Relaxed surfaces of Ag9Te2Li3 (P-3)

Miller indices refer to the conventional cell with roughly a = 5.0 Å, c = 27.3 Å. A slab's termination, or an adsorbate's site, needn't be the most stable one. Unless it was free, the lattice is the bulk crystal's, which may come from another functional.

A (0001) slab (18 Ag, 6 Li and 4 Te atoms), relaxed in r2SCAN with the first 19 atoms held:
28
Lattice="4.9626 0 0 -2.4813 4.2977 0 0 0 39.5694" pbc="T T F"
Te 2.481 1.433 11.587
Li 0 0 12.308
Li 2.481 1.433 14.489
Te 0 0 15.103
Ag 3.29 0.002 17.454
Ag 0.838 1.448 17.454
Ag 3.316 2.849 17.454
Ag 2.481 1.433 19.82
Ag 0 2.865 19.817
Ag 0 0 19.86
Ag 1.654 0 22.232
Ag -0.827 1.432 22.232
Ag 1.654 2.866 22.232
Ag 3.309 0 24.626
Ag 0.827 1.432 24.626
Ag -1.655 2.865 24.626
Ag 0 0 26.998
Ag 2.481 1.433 27.041
Ag 0 2.865 27.038
Li 0 0 7.405
Te 0 2.865 7.884
Li 2.481 1.433 8.813
Li 0 2.865 10.682
Ag -0.83 1.439 29.406
Ag 1.65 2.859 29.406
Ag -0.82 4.297 29.406
Te 0 0 31.795
Li 0 2.865 31.96
